Relaxed structures from a DFT study of the intrinsic stacking fault on (111) in a random zinc-blende GaAs0.25Sb0.75 alloy

They can include metastable forms and reference structures, such as a clean host or a free molecule. Learned potentials proposed many of the starting structures, and made any amorphous part.

The alloy (18 As, 72 Ga and 54 Sb atoms), relaxed in r2SCAN:
144
Lattice="12.7593 -7.3666 0 0 14.7332 0 0 -2.4555 20.8699" pbc="T T T"
Ga 4.291 -2.433 0.287
Ga 10.667 -6.183 0.437
Ga 8.376 -2.517 0.415
Ga 12.745 -2.458 0.397
Ga 8.483 4.889 0.406
Ga 2.15 8.768 0.387
Ga 6.401 8.753 0.359
Ga 0.147 12.209 0.366
Ga 2.233 1.151 0.489
Ga 10.584 1.196 0.466
Ga 6.268 1.144 0.583
Ga 4.248 4.943 0.564
Sb 4.297 -2.369 2.968
As 2.201 1.247 2.985
As 4.248 4.841 3.029
Sb 8.431 4.842 3.04
Sb 0.035 4.886 3.038
Sb 2.161 8.604 3.02
Sb 6.383 8.602 2.999
Sb 0.044 12.296 2.992
Sb 10.666 -6.141 3.059
Sb 8.474 -2.413 3.068
As 6.319 1.218 3.095
Sb 10.584 1.209 3.112
Ga 2.157 -1.087 3.818
Ga 0.153 2.383 3.848
Ga 4.255 2.439 3.793
Ga 2.249 6.07 3.83
Ga 6.246 6.077 3.819
Ga 10.601 6.094 3.868
Ga 0.005 9.828 3.919
Ga 4.278 9.896 3.899
Ga 8.506 -4.888 3.955
Ga 10.65 -1.266 4.05
Ga 6.379 -1.104 4.025
Ga 8.358 2.364 3.991
Sb 4.314 2.41 6.445
Sb 2.178 -1.214 6.453
As 6.456 -1.189 6.543
As 10.555 -1.221 6.548
As 8.459 2.355 6.503
Sb 12.696 2.425 6.531
Sb 0.013 2.48 6.5
Sb 2.099 6.127 6.475
Sb 6.368 6.1 6.454
Sb 10.619 6.087 6.496
Sb 4.288 9.867 6.536
Sb 8.496 -4.818 6.582
Ga 4.397 -0.078 7.321
Ga 12.611 -0.082 7.318
Ga 6.484 3.608 7.338
Ga 10.465 3.577 7.326
Ga 8.491 7.394 7.327
Ga 10.649 -3.553 7.435
Ga 0.016 -0.009 7.373
Ga 8.509 0.004 7.399
Ga 2.193 3.657 7.383
Ga 4.246 7.358 7.387
Ga 2.102 11.052 7.374
Ga 6.368 -3.514 7.479
As 10.58 -3.619 9.93
As 8.532 -0.045 9.933
Sb 8.492 7.437 9.949
Sb 12.749 -7.337 9.996
As 6.418 -3.59 9.987
Sb 4.344 -0.054 9.954
Sb 12.661 -0.037 9.962
Sb 10.566 3.632 9.977
Sb 2.114 3.685 10.013
Sb 6.409 3.656 9.992
Sb 4.277 7.396 10.011
Sb 2.178 11.077 10.007
Ga 8.51 -2.426 10.719
Ga 10.608 -5.969 10.767
Ga 12.622 -2.524 10.806
Ga 6.52 1.136 10.799
Ga 2.199 1.189 10.848
Ga 2.073 8.576 10.815
Ga 6.398 8.783 10.799
Ga 10.501 1.158 10.929
Ga 12.729 4.889 10.852
Ga 8.504 4.973 10.901
Ga 4.388 -2.493 10.957
Ga 4.266 4.912 10.97
Sb 10.607 -6.112 13.434
Sb 8.479 -2.411 13.394
Sb 12.757 -2.427 13.447
As 4.284 -2.453 13.481
Sb 2.207 1.199 13.493
Sb 6.387 1.201 13.453
As 10.604 1.241 13.46
As 4.254 4.914 13.465
Sb 8.488 4.91 13.546
Sb 2.116 8.595 13.455
Sb 6.348 8.627 13.467
Sb 0.015 12.224 13.499
Ga 12.756 -7.358 14.308
Ga 10.608 -3.657 14.34
Ga 6.285 -3.606 14.347
Ga 8.605 0.073 14.304
Ga 12.647 0.091 14.285
Ga 2.229 3.74 14.285
Ga 6.252 3.709 14.291
Ga 4.235 7.252 14.307
Ga 2.278 11.092 14.321
Ga 4.301 -0.15 14.432
Ga 10.626 3.561 14.415
Ga 8.488 7.403 14.465
Sb 12.734 -7.396 16.945
Sb 8.488 0.048 16.944
Sb 12.738 0.062 16.946
Sb 2.149 3.653 16.937
Sb 6.383 3.659 16.936
As 10.618 3.68 16.927
Sb 6.343 -3.669 17.01
Sb 10.586 -3.708 16.971
As 4.249 -0.063 16.965
Sb 4.299 7.348 16.978
As 8.507 7.338 16.971
Sb 2.169 11.087 16.991
Ga 12.661 4.834 17.748
Ga 8.598 4.935 17.712
Ga 10.526 -6.216 17.788
Ga 12.741 -2.451 17.806
Ga 8.485 -2.413 17.844
Ga 2.219 1.133 17.787
Ga 6.245 1.153 17.798
Ga 10.6 1.361 17.817
Ga 4.269 4.886 17.867
Ga 6.494 8.538 17.885
Ga 2.166 8.607 17.914
Ga 4.253 -2.337 17.995
Sb 10.571 -6.164 20.419
Sb 2.171 1.187 20.448
Sb 10.669 1.226 20.437
Sb 8.509 4.93 20.367
Sb 0.019 4.96 20.434
As 2.209 8.641 20.402
As 6.358 8.627 20.381
Sb 0.059 12.239 20.398
As 4.265 -2.467 20.496
Sb 8.422 -2.477 20.471
Sb 6.314 1.16 20.462
Sb 4.264 4.959 20.481

The alloy (18 As, 72 Ga and 54 Sb atoms), relaxed in r2SCAN:
144
Lattice="12.7593 -7.3666 0 0 14.7332 0 2.1266 1.2278 20.869" pbc="T T T"
Ga 4.295 -2.422 0.299
Ga 8.382 -2.523 0.426
Ga 12.735 -2.45 0.405
Ga 8.489 4.88 0.393
Ga 10.673 8.563 0.437
Ga 2.148 8.754 0.389
Ga 6.388 8.752 0.36
Ga 0.128 12.211 0.368
Ga 2.238 1.143 0.491
Ga 10.591 1.203 0.46
Ga 6.259 1.144 0.574
Ga 4.252 4.954 0.561
Sb 12.788 -2.48 3.042
As 2.2 1.239 2.985
As 4.251 4.842 3.028
Sb 8.431 4.835 3.029
Sb 12.794 4.926 2.996
Sb 2.16 8.594 3.022
Sb 6.376 8.598 2.999
Sb 4.295 12.364 2.976
Sb 8.472 -2.418 3.077
As 6.313 1.217 3.089
Sb 10.585 1.208 3.106
Sb 10.668 8.593 3.059
Ga 12.915 -4.982 3.847
Ga 4.25 2.438 3.788
Ga 2.249 6.064 3.832
Ga 6.252 6.076 3.819
Ga 2.154 13.642 3.824
Ga 12.765 2.457 3.919
Ga 10.594 6.094 3.867
Ga 4.274 9.893 3.905
Ga 6.375 -1.102 4.026
Ga 8.359 2.36 3.986
Ga 8.505 9.839 3.953
Ga 10.647 -1.265 4.053
Sb 4.306 2.413 6.439
Sb 12.779 -4.878 6.5
As 6.454 -1.181 6.542
As 8.464 2.356 6.499
Sb 12.698 2.424 6.531
Sb 2.103 6.126 6.474
Sb 6.381 6.111 6.456
Sb 10.617 6.09 6.494
Sb 4.292 9.87 6.544
Sb 2.182 13.523 6.459
As 10.556 -1.216 6.55
Sb 8.501 9.916 6.58
Ga 4.398 -0.068 7.337
Ga 12.616 -0.085 7.321
Ga 6.48 3.608 7.307
Ga 10.47 3.579 7.329
Ga 10.65 -3.55 7.43
Ga 8.505 0.003 7.397
Ga 2.195 3.663 7.401
Ga 4.248 7.353 7.388
Ga 8.502 7.401 7.35
Ga 12.773 7.363 7.357
Ga 2.1 11.052 7.375
Ga 6.377 11.227 7.473
As 10.581 -3.621 9.928
As 8.523 -0.054 9.931
Sb 12.662 -0.051 9.964
Sb 4.344 -0.046 9.977
Sb 6.39 3.648 9.951
Sb 10.566 3.632 9.981
Sb 2.111 3.685 10.036
Sb 4.272 7.38 10.014
Sb 8.502 7.443 9.976
Sb 12.742 7.404 9.976
Sb 2.171 11.075 10.005
As 6.431 11.148 9.977
Ga 8.525 -2.432 10.739
Ga 12.609 -2.535 10.831
Ga 6.532 1.153 10.804
Ga 12.731 4.913 10.849
Ga 2.068 8.573 10.813
Ga 6.385 8.789 10.776
Ga 10.63 8.778 10.797
Ga 10.493 1.142 10.903
Ga 2.178 1.185 10.859
Ga 8.469 4.953 10.865
Ga 4.395 12.228 10.934
Ga 4.277 4.894 10.992
Sb 8.513 -2.418 13.434
As 10.584 1.21 13.421
Sb 6.334 8.637 13.431
As 4.302 12.264 13.444
Sb 12.736 -2.449 13.481
Sb 2.186 1.191 13.505
Sb 6.413 1.226 13.464
As 4.281 4.884 13.498
Sb 8.455 4.878 13.5
Sb 12.777 4.885 13.496
Sb 2.106 8.588 13.45
Sb 10.65 8.646 13.476
Ga 4.324 -0.148 14.32
Ga 8.599 0.066 14.348
Ga 12.623 0.082 14.264
Ga 10.616 3.543 14.278
Ga 2.23 3.737 14.287
Ga 4.234 7.238 14.271
Ga 8.496 7.387 14.308
Ga 2.281 11.101 14.283
Ga 6.307 11.131 14.338
Ga 6.266 3.696 14.442
Ga 12.762 7.372 14.448
Ga 10.609 -3.66 14.501
Sb 12.693 -0.006 16.918
Sb 2.121 3.667 16.933
Sb 10.589 3.699 16.926
Sb 4.263 7.307 16.926
Sb 8.538 7.355 16.948
As 12.74 7.404 16.946
Sb 2.163 11.114 16.943
As 10.626 -3.709 16.996
Sb 4.274 -0.005 16.99
Sb 8.502 0.009 17.009
As 6.335 3.658 16.972
Sb 6.416 11.078 17.001
Ga 12.73 5.04 17.742
Ga 12.659 -2.514 17.758
Ga 2.037 1.165 17.751
Ga 4.33 4.826 17.846
Ga 8.362 4.842 17.79
Ga 2.104 8.592 17.777
Ga 6.389 8.581 17.811
Ga 10.727 8.636 17.754
Ga 8.625 -2.502 17.91
Ga 6.372 1.343 17.937
Ga 10.619 1.265 17.883
Ga 4.295 12.293 17.993
Sb 12.702 -2.473 20.399
As 8.486 -2.419 20.398
Sb 2.189 1.195 20.399
Sb 12.795 4.905 20.386
Sb 2.141 8.641 20.414
Sb 6.386 8.645 20.442
Sb 10.636 8.619 20.395
As 6.391 1.217 20.462
Sb 10.553 1.204 20.496
Sb 8.437 4.845 20.455
Sb 4.291 4.873 20.488
As 4.334 12.327 20.454

The alloy (18 As, 72 Ga and 54 Sb atoms), relaxed in r2SCAN:
144
Lattice="12.7593 -7.3666 0 0 14.7332 0 -2.1266 1.2278 20.8692" pbc="T T T"
Ga 4.291 -2.425 0.284
Ga 8.381 -2.509 0.429
Ga -0.017 4.901 0.411
Ga 8.497 4.89 0.401
Ga 10.66 8.561 0.444
Ga 6.389 8.745 0.363
Ga 2.164 8.764 0.385
Ga 0.138 12.201 0.361
Ga 2.244 1.151 0.482
Ga 10.573 1.204 0.464
Ga 6.27 1.135 0.571
Ga 4.244 4.958 0.564
Sb 4.299 -2.371 2.966
As 2.206 1.242 2.979
As 4.249 4.842 3.029
Sb 8.439 4.839 3.037
Sb 0.038 4.881 3.048
Sb 2.171 8.6 3.017
Sb 6.382 8.595 3.001
Sb 0.042 12.288 2.99
Sb 10.666 -6.142 3.064
Sb 8.475 -2.411 3.078
As 6.322 1.212 3.087
Sb 10.581 1.209 3.111
Ga 2.157 -1.091 3.812
Ga 0.156 2.379 3.846
Ga 4.258 2.436 3.785
Ga 2.253 6.071 3.833
Ga 6.25 6.073 3.819
Ga 10.603 6.093 3.872
Ga 0.009 9.821 3.915
Ga 4.281 9.895 3.903
Ga 8.505 -4.887 3.954
Ga 6.375 -1.103 4.03
Ga 8.357 2.363 3.993
Ga 10.652 -1.267 4.054
Sb 2.175 -1.211 6.448
Sb 4.311 2.409 6.439
As 6.447 -1.184 6.548
As 8.453 2.359 6.506
Sb 0.008 2.485 6.497
Sb 2.102 6.135 6.475
Sb 6.369 6.107 6.455
Sb 10.614 6.093 6.499
Sb -0.066 9.79 6.529
Sb 4.288 9.868 6.54
Sb 8.496 -4.81 6.583
As 10.554 -1.218 6.551
Ga 4.388 -0.075 7.336
Ga 6.476 3.613 7.332
Ga 10.463 3.579 7.324
Ga -0.147 7.282 7.321
Ga 8.489 7.403 7.332
Ga 10.648 -3.548 7.446
Ga 0.016 -0.003 7.363
Ga 8.505 0.002 7.395
Ga 2.192 3.661 7.365
Ga 4.25 7.358 7.403
Ga 2.101 11.053 7.367
Ga 6.367 -3.511 7.477
As 10.583 -3.619 9.948
As 8.528 -0.055 9.926
As 6.422 -3.594 9.984
Sb 4.338 -0.057 9.977
Sb -0.007 0.038 9.981
Sb 10.567 3.632 9.973
Sb 2.113 3.686 9.992
Sb 6.394 3.66 9.983
Sb -0.093 7.315 9.964
Sb 4.28 7.389 10.034
Sb 8.49 7.446 9.955
Sb 2.184 11.073 9.999
Ga 8.504 -2.433 10.737
Ga 10.616 -5.974 10.775
Ga 6.528 1.143 10.784
Ga -0.124 4.829 10.824
Ga 2.068 8.577 10.816
Ga 6.397 8.791 10.821
Ga -0.019 12.268 10.826
Ga 10.499 1.145 10.902
Ga 2.187 1.208 10.851
Ga 8.492 4.976 10.876
Ga 4.399 -2.511 10.963
Ga 4.245 4.897 10.989
Sb 10.631 -6.12 13.445
Sb 8.472 -2.421 13.423
Sb 6.398 1.21 13.431
As 10.601 1.218 13.42
As 4.302 -2.482 13.487
Sb 2.189 1.215 13.499
Sb 0.019 4.917 13.475
As 4.221 4.884 13.492
Sb 8.481 4.909 13.513
Sb 2.106 8.593 13.455
Sb 6.348 8.633 13.494
Sb 0.025 12.241 13.466
Ga 10.616 -3.663 14.343
Ga 4.297 -0.147 14.321
Ga 8.604 0.074 14.302
Ga 10.638 3.552 14.295
Ga 6.249 3.715 14.284
Ga 4.225 7.233 14.276
Ga -0.126 7.439 14.271
Ga 2.265 11.098 14.312
Ga 6.293 -3.614 14.449
Ga 0.013 -0.002 14.358
Ga 2.218 3.713 14.437
Ga 8.507 7.395 14.445
Sb 8.493 -0.016 16.944
Sb 6.313 3.73 16.931
Sb -0.02 7.346 16.926
Sb 4.285 7.324 16.926
As 8.491 7.409 16.945
Sb 10.605 -3.706 16.97
Sb 0.002 0.03 17.014
Sb 4.239 -0.029 16.99
As 2.126 3.67 16.969
Sb 10.634 3.704 16.953
As 6.371 11.038 16.964
Sb 2.204 11.073 16.982
Ga 8.468 5.043 17.745
Ga 6.467 8.641 17.722
Ga 8.394 -2.517 17.78
Ga 6.368 1.26 17.811
Ga 0.085 4.838 17.798
Ga 10.525 8.536 17.793
Ga 2.143 8.576 17.787
Ga 4.385 -2.512 17.937
Ga 10.611 1.225 17.87
Ga 2.132 1.348 17.932
Ga 4.112 4.85 17.851
Ga 0.043 12.284 17.926
Sb 8.44 -2.473 20.416
As 4.238 -2.423 20.414
Sb 6.299 1.204 20.447
Sb 8.541 4.907 20.388
Sb 2.137 8.642 20.426
Sb 6.378 8.621 20.374
As 0.083 12.323 20.409
Sb -2.071 15.927 20.428
As 2.145 1.218 20.457
Sb 10.648 1.275 20.479
Sb 4.187 4.849 20.496
Sb 0.044 4.876 20.455

The alloy (18 As, 72 Ga and 54 Sb atoms), relaxed in r2SCAN:
144
Lattice="12.7593 -7.3666 0 0 14.7332 0 2.1266 1.2278 20.8702" pbc="T T T"
Ga 4.278 -2.429 0.32
Ga 0.117 12.212 0.349
Ga 8.364 -2.538 0.416
Ga 12.743 -2.446 0.44
Ga 10.669 8.551 0.389
Ga 2.146 8.75 0.377
Ga 6.374 8.751 0.398
Ga 2.25 1.149 0.539
Ga 6.254 1.146 0.546
Ga 10.58 1.193 0.467
Ga 8.499 4.881 0.458
Ga 4.26 4.959 0.524
As 2.208 1.246 3.019
As 4.256 4.845 3.002
Sb 12.789 4.933 2.982
Sb 2.166 8.592 3.01
Sb 6.371 8.599 3.027
Sb 10.667 8.587 3.027
Sb 4.288 12.362 2.994
Sb 12.798 -2.475 3.07
Sb 8.468 -2.422 3.069
As 6.315 1.22 3.07
Sb 10.581 1.203 3.112
Sb 8.444 4.84 3.079
Ga 12.904 -4.986 3.849
Ga 4.264 2.448 3.79
Ga 2.265 6.069 3.835
Ga 6.244 6.072 3.828
Ga 2.144 13.64 3.833
Ga 12.767 2.459 3.9
Ga 10.607 6.105 3.889
Ga 8.513 9.837 3.949
Ga 4.264 9.892 3.922
Ga 6.375 -1.098 4.019
Ga 8.354 2.353 3.994
Ga 10.64 -1.27 4.058
Sb 4.316 2.416 6.44
Sb 12.766 -4.883 6.504
As 6.45 -1.183 6.537
As 8.455 2.348 6.506
Sb 12.697 2.423 6.513
Sb 2.11 6.133 6.477
Sb 6.367 6.101 6.465
Sb 10.622 6.096 6.514
Sb 2.166 13.521 6.469
As 10.548 -1.223 6.556
Sb 4.275 9.864 6.558
Sb 8.498 9.913 6.576
Ga 4.392 -0.07 7.323
Ga 12.614 -0.083 7.307
Ga 6.484 3.606 7.339
Ga 10.469 3.573 7.313
Ga 8.491 7.398 7.338
Ga 10.643 -3.554 7.447
Ga 8.501 -0.003 7.404
Ga 2.194 3.662 7.374
Ga 4.252 7.353 7.419
Ga 12.774 7.371 7.396
Ga 2.088 11.052 7.39
Ga 6.369 11.221 7.461
As 10.579 -3.622 9.946
As 8.52 -0.06 9.939
Sb 12.668 -0.043 9.95
Sb 4.343 -0.046 9.96
Sb 10.579 3.618 9.962
Sb 2.124 3.697 10.004
Sb 6.414 3.654 9.989
Sb 4.287 7.386 10.048
Sb 8.496 7.442 9.961
Sb 12.755 7.419 10.02
Sb 2.163 11.078 10.022
As 6.419 11.145 9.966
Ga 8.501 -2.444 10.736
Ga 12.629 -2.527 10.798
Ga 6.523 1.143 10.803
Ga 2.071 8.572 10.818
Ga 6.403 8.799 10.804
Ga 10.606 8.766 10.802
Ga 10.496 1.134 10.898
Ga 2.209 1.219 10.859
Ga 12.716 4.913 10.852
Ga 8.52 4.963 10.866
Ga 4.389 12.234 10.926
Ga 4.277 4.89 10.992
Sb 8.468 -2.441 13.413
Sb 12.758 -2.437 13.423
Sb 6.391 1.201 13.449
As 10.586 1.188 13.4
Sb 2.112 8.59 13.44
As 4.286 12.277 13.422
Sb 2.207 1.228 13.491
As 4.274 4.881 13.482
Sb 8.502 4.88 13.485
Sb 12.746 4.875 13.484
Sb 10.603 8.622 13.467
Sb 6.363 8.654 13.454
Ga 12.616 2.342 14.243
Ga 12.773 -4.915 14.313
Ga 6.27 -1.281 14.337
Ga 10.601 -1.129 14.272
Ga 8.593 2.354 14.292
Ga 2.245 6.077 14.253
Ga 6.28 6.106 14.259
Ga 4.222 9.966 14.283
Ga 2.253 13.418 14.269
Ga 4.319 2.561 14.419
Ga 10.62 6.153 14.44
Ga 8.501 9.858 14.478
Sb 12.76 -4.949 16.941
Sb 10.586 -1.25 16.927
Sb 8.492 2.471 16.944
Sb 12.69 2.461 16.897
Sb 2.175 6.087 16.911
Sb 6.405 6.143 16.909
As 10.603 6.184 16.941
Sb 4.281 9.873 16.938
Sb 2.148 13.519 16.931
Sb 6.355 -1.227 17.017
As 4.314 2.482 16.953
As 8.528 9.817 16.981
Ga 2.269 1.306 17.744
Ga 12.646 4.999 17.732
Ga 10.551 8.541 17.75
Ga 12.75 -2.463 17.779
Ga 4.306 4.807 17.834
Ga 8.604 4.97 17.773
Ga 2.125 8.596 17.768
Ga 6.478 8.644 17.756
Ga 8.497 -2.571 17.89
Ga 10.585 1.206 17.863
Ga 6.311 1.304 17.924
Ga 4.232 12.286 17.981
Sb 12.713 -2.459 20.421
As 8.453 -2.435 20.402
Sb 2.233 1.212 20.402
Sb 12.773 4.895 20.392
Sb 2.134 8.637 20.42
Sb 10.595 8.597 20.408
Sb 6.395 8.658 20.413
As 6.37 1.205 20.47
Sb 10.544 1.186 20.489
Sb 4.282 4.864 20.492
Sb 8.477 4.866 20.452
As 4.321 12.324 20.456

The alloy (18 As, 72 Ga and 54 Sb atoms), relaxed in r2SCAN:
144
Lattice="12.7593 -7.3666 0 0 14.7332 0 -2.1266 1.2278 20.8711" pbc="T T T"
Ga 4.261 -2.418 0.317
Ga 8.379 -2.509 0.397
Ga 8.512 4.881 0.414
Ga 6.379 8.748 0.378
Ga 2.147 8.78 0.365
Ga 0.13 12.208 0.374
Ga 2.249 1.153 0.47
Ga 10.559 1.192 0.459
Ga -0.034 4.907 0.456
Ga 4.253 4.959 0.544
Ga 10.666 8.557 0.453
Ga 6.277 1.129 0.591
Sb 4.278 -2.369 2.992
As 2.207 1.244 2.975
As 4.257 4.845 3.014
Sb 2.166 8.608 3.002
Sb 6.371 8.597 3.013
Sb 0.039 12.299 2.998
Sb 10.67 -6.14 3.071
Sb 8.477 -2.408 3.056
As 6.323 1.214 3.097
Sb 10.57 1.201 3.106
Sb 8.447 4.838 3.05
Sb 0.03 4.887 3.081
Ga 2.148 -1.081 3.835
Ga 4.258 2.441 3.781
Ga 2.261 6.077 3.824
Ga 6.254 6.072 3.823
Ga 8.504 -4.883 3.944
Ga 0.161 2.378 3.856
Ga 10.605 6.097 3.887
Ga 0.001 9.821 3.897
Ga 4.27 9.894 3.919
Ga 6.377 -1.108 4.022
Ga 8.359 2.361 4.003
Ga 10.641 -1.265 4.07
Sb 4.319 2.414 6.434
Sb 2.173 -1.208 6.468
As 6.454 -1.187 6.54
As 8.461 2.353 6.514
Sb 0.018 2.48 6.508
Sb 2.113 6.134 6.468
Sb 6.377 6.105 6.462
Sb 10.624 6.091 6.512
Sb -0.064 9.785 6.511
Sb 8.497 -4.813 6.574
As 10.552 -1.221 6.564
Sb 4.283 9.864 6.555
Ga 4.396 -0.069 7.324
Ga 6.485 3.61 7.336
Ga 10.473 3.574 7.324
Ga -0.14 7.281 7.312
Ga 8.498 7.404 7.336
Ga 10.647 -3.557 7.442
Ga 0.015 -0.001 7.392
Ga 8.502 -0.001 7.41
Ga 2.201 3.663 7.373
Ga 4.253 7.353 7.412
Ga 2.088 11.05 7.375
Ga 6.369 -3.511 7.472
As 10.576 -3.627 9.942
As 8.515 -0.056 9.945
As 6.411 -3.586 9.975
Sb -0.012 0.046 10.013
Sb 4.339 -0.045 9.96
Sb 10.576 3.621 9.972
Sb 2.123 3.695 10.002
Sb 6.411 3.66 9.987
Sb -0.093 7.318 9.953
Sb 4.277 7.385 10.044
Sb 8.494 7.448 9.961
Sb 2.153 11.073 10.008
Ga 8.502 -2.444 10.735
Ga 10.61 -5.968 10.807
Ga 2.199 1.212 10.847
Ga 6.516 1.15 10.807
Ga -0.133 4.831 10.796
Ga 2.065 8.573 10.822
Ga 6.394 8.797 10.798
Ga 4.369 -2.501 10.921
Ga 10.5 1.134 10.898
Ga 8.517 4.972 10.87
Ga -0.041 12.278 10.859
Ga 4.273 4.89 10.992
As 4.259 -2.458 13.416
Sb 8.48 -2.444 13.406
Sb 6.384 1.209 13.45
As 10.605 1.193 13.398
Sb 0.004 4.92 13.421
Sb 2.109 8.593 13.448
Sb 6.357 8.644 13.446
Sb 10.624 -6.116 13.476
Sb 2.195 1.221 13.48
As 4.27 4.88 13.481
Sb 8.511 4.89 13.49
Sb -0.002 12.247 13.494
Ga 2.242 6.078 14.248
Ga 6.256 -1.295 14.281
Ga 10.618 -1.125 14.264
Ga 8.605 2.356 14.266
Ga 0.028 2.453 14.346
Ga 6.276 6.098 14.266
Ga -0.135 9.725 14.274
Ga 4.224 9.966 14.281
Ga 2.244 13.435 14.314
Ga 8.504 -4.895 14.447
Ga 4.283 2.558 14.412
Ga 10.641 6.15 14.463
Sb 10.609 -1.254 16.916
Sb 6.337 -1.249 16.938
As 4.247 2.474 16.944
Sb 8.504 2.469 16.904
Sb 2.169 6.081 16.905
Sb 6.392 6.132 16.918
Sb -0.059 9.842 16.939
As 8.529 9.787 16.94
Sb 4.279 9.87 16.936
Sb 2.14 -1.192 16.999
Sb 0.018 2.42 16.984
As 10.635 6.182 16.969
Ga 6.278 1.296 17.746
Ga 8.618 4.97 17.734
Ga 6.478 8.643 17.748
Ga 8.49 -2.588 17.756
Ga 4.283 4.788 17.837
Ga 0.002 4.905 17.829
Ga 10.56 8.549 17.753
Ga 2.136 8.578 17.776
Ga 10.586 1.199 17.859
Ga 2.244 1.307 17.924
Ga -0.091 12.371 17.865
Ga 4.234 12.284 17.981
Sb 8.456 -2.485 20.41
Sb -2.068 1.196 20.411
Sb 6.28 1.207 20.411
Sb 8.558 4.89 20.393
Sb 6.375 8.618 20.405
Sb 2.13 8.652 20.425
As 0.056 12.346 20.381
As 4.197 -2.411 20.458
As 2.164 1.212 20.468
Sb 10.637 1.266 20.481
Sb 4.212 4.835 20.497
Sb 0.02 4.895 20.486

The alloy (18 As, 72 Ga and 54 Sb atoms), relaxed in r2SCAN:
144
Lattice="12.7593 -7.3666 0 0 14.7332 0 0 -2.4555 20.8702" pbc="T T T"
Ga 4.282 -2.445 0.331
Ga 6.392 8.759 0.348
Ga 10.668 -6.168 0.445
Ga 8.376 -2.522 0.428
Ga 12.744 -2.454 0.405
Ga 8.485 4.889 0.425
Ga 2.152 8.757 0.368
Ga 0.141 12.214 0.353
Ga 2.232 1.17 0.496
Ga 10.568 1.161 0.486
Ga 6.274 1.142 0.552
Ga 4.255 4.956 0.584
Sb 4.288 -2.379 3.001
As 2.201 1.255 2.992
As 4.254 4.844 3.042
Sb 0.033 4.887 3.046
Sb 2.166 8.598 3.004
Sb 6.373 8.603 2.994
Sb 0.042 12.305 2.985
Sb 10.669 -6.135 3.065
Sb 8.475 -2.416 3.077
As 6.325 1.219 3.073
Sb 10.574 1.189 3.124
Sb 8.434 4.842 3.058
Ga 2.151 -1.079 3.828
Ga 4.263 2.438 3.788
Ga 2.251 6.072 3.831
Ga 6.25 6.085 3.829
Ga 0.154 2.389 3.86
Ga 10.603 6.101 3.877
Ga 0.005 9.825 3.891
Ga 4.271 9.885 3.92
Ga 8.501 -4.891 3.952
Ga 6.378 -1.099 4.02
Ga 8.356 2.36 3.999
Ga 10.649 -1.276 4.072
Sb 4.318 2.412 6.439
Sb 2.171 -1.203 6.464
As 6.452 -1.18 6.538
As 8.458 2.356 6.511
Sb 12.694 2.426 6.506
Sb 0.014 2.489 6.512
Sb 2.105 6.136 6.473
Sb 6.371 6.112 6.465
Sb 10.619 6.097 6.506
Sb 8.497 -4.814 6.579
As 10.554 -1.221 6.566
Sb 4.28 9.864 6.554
Ga 4.395 -0.071 7.332
Ga 12.617 -0.078 7.315
Ga 6.482 3.613 7.335
Ga 10.47 3.578 7.317
Ga 8.494 7.403 7.343
Ga 10.646 -3.554 7.449
Ga 0.012 0.002 7.39
Ga 8.503 -0.001 7.407
Ga 2.201 3.665 7.375
Ga 4.248 7.354 7.413
Ga 2.087 11.055 7.37
Ga 6.368 -3.509 7.463
As 10.579 -3.626 9.946
As 8.521 -0.063 9.943
Sb 12.746 -7.326 10.014
As 6.415 -3.592 9.965
Sb 4.341 -0.055 9.968
Sb 12.67 -0.045 9.958
Sb 10.573 3.618 9.966
Sb 2.128 3.692 10.004
Sb 6.407 3.653 9.987
Sb 4.279 7.381 10.043
Sb 8.492 7.441 9.966
Sb 2.155 11.071 10.004
Ga 8.5 -2.45 10.736
Ga 10.605 -5.968 10.802
Ga 12.633 -2.533 10.797
Ga 6.522 1.143 10.802
Ga 2.199 1.21 10.847
Ga 2.073 8.575 10.822
Ga 6.391 8.797 10.799
Ga 4.376 -2.516 10.919
Ga 10.5 1.135 10.9
Ga 12.716 4.904 10.857
Ga 8.511 4.963 10.871
Ga 4.275 4.893 11.001
As 4.27 -2.479 13.412
Sb 8.469 -2.45 13.409
Sb 6.392 1.205 13.444
As 10.602 1.195 13.401
Sb 0.008 4.93 13.422
Sb 2.119 8.599 13.449
Sb 10.605 -6.106 13.466
Sb 2.194 1.224 13.477
As 4.272 4.894 13.492
Sb 8.499 4.886 13.491
Sb 12.753 4.869 13.492
Sb 6.348 8.654 13.451
Ga 10.607 -1.128 14.249
Ga 2.258 -1.313 14.271
Ga 6.249 -1.295 14.286
Ga 12.634 2.34 14.277
Ga 8.605 2.354 14.284
Ga 0.014 2.455 14.323
Ga 2.242 6.094 14.269
Ga 6.28 6.119 14.277
Ga 4.224 9.959 14.332
Ga 4.3 2.562 14.39
Ga 10.63 6.156 14.428
Ga 8.485 -4.897 14.471
Sb 6.326 -1.254 16.947
Sb 10.592 -1.256 16.894
Sb 2.164 -1.215 16.937
As 4.279 2.475 16.91
Sb 8.503 2.466 16.928
Sb 12.716 2.457 16.943
Sb 2.171 6.109 16.932
Sb 6.406 6.162 16.934
As 10.623 6.193 16.923
As 8.503 -4.945 16.974
Sb 0 2.42 16.955
Sb 4.28 9.877 17.011
Ga 10.541 -6.186 17.743
Ga 8.627 4.978 17.732
Ga 12.665 5.015 17.738
Ga 8.477 -2.58 17.769
Ga 12.747 -2.458 17.785
Ga 2.256 1.295 17.774
Ga 6.284 1.276 17.778
Ga 4.302 4.791 17.798
Ga 10.594 1.186 17.856
Ga 2.144 8.597 17.905
Ga 6.468 8.652 17.879
Ga 4.232 -2.429 18.042
Sb 10.571 -6.156 20.401
Sb 8.419 -2.505 20.427
Sb 4.269 4.946 20.44
Sb 8.512 4.935 20.391
Sb 0.009 4.962 20.429
As 2.205 8.639 20.408
As 6.349 8.647 20.393
Sb 0.063 12.266 20.399
As 4.254 -2.49 20.539
Sb 2.181 1.217 20.451
Sb 6.314 1.182 20.459
Sb 10.663 1.188 20.478
